Relaxed point defects in K2Sn2O3 (Pmmn)

Each is one defect in a periodic cell, named by the atoms that it adds and removes. Nearby atoms may have rearranged, and its site needn't be the most stable one. Unless it was free, the lattice is the bulk crystal's, which may come from another functional.

Sn in place of one K atom (K15O24Sn17, charge +1), loosely relaxed in r2SCAN+rVV10:
56
Lattice="0 0 11.5299 -5.9305 -8.3487 5.765 5.9305 -8.3487 5.765" pbc="T T T"
O -1.443 -2.085 4.132
Sn -1.495 -4.125 4.321
K 1.474 -6.352 4.426
K 1.48 -2.089 4.436
O 0 -4.264 5.721
O 2.962 -4.251 5.732
O -2.956 -4.204 5.747
O -2.933 -8.318 5.778
O 5.874 -8.295 5.809
K -1.472 -2.094 7.026
K -1.528 -6.239 7.112
Sn 1.479 -4.335 7.126
Sn -4.441 -8.285 7.187
Sn 1.489 -8.429 7.279
O 1.486 -6.403 7.253
O -4.436 -6.264 7.453
O -1.225 -2.081 9.747
O -1.522 -10.436 9.908
Sn -1.481 -12.478 10.094
Sn -1.484 -8.394 10.085
Sn 4.45 -8.394 10.099
Sn -1.514 -4.057 10.134
K 1.481 -14.605 10.2
K 1.485 -6.263 10.194
K 1.481 -10.434 10.271
O -0.008 -12.552 11.514
O -2.962 -8.263 11.495
O -0.004 -8.308 11.499
O 2.977 -8.318 11.51
O -0.042 -4.229 11.55
K -1.486 -10.438 12.792
K -1.435 -14.575 12.896
Sn 1.486 -12.574 12.926
Sn 1.488 -8.304 12.919
Sn -4.432 -8.192 12.902
K -1.434 -6.292 12.879
K 4.411 -6.292 12.883
Sn 1.486 -4.247 12.944
K -1.329 -2.096 12.931
O 1.492 -6.268 13.221
O -1.72 -10.434 15.511
Sn -1.453 -12.417 15.899
K -4.445 -10.437 15.929
Sn -1.456 -8.457 15.903
Sn 4.409 -8.461 15.917
K 1.48 -14.52 15.959
Sn 1.471 -10.433 16.165
O 0.006 -16.647 17.28
O -2.921 -12.564 17.316
O 0.12 -12.031 17.264
O 2.84 -12.022 17.254
O 0.116 -8.855 17.275
O 2.835 -8.874 17.264
K -1.634 -10.445 18.704
O 1.482 -14.473 18.793
Sn 1.489 -12.448 18.803
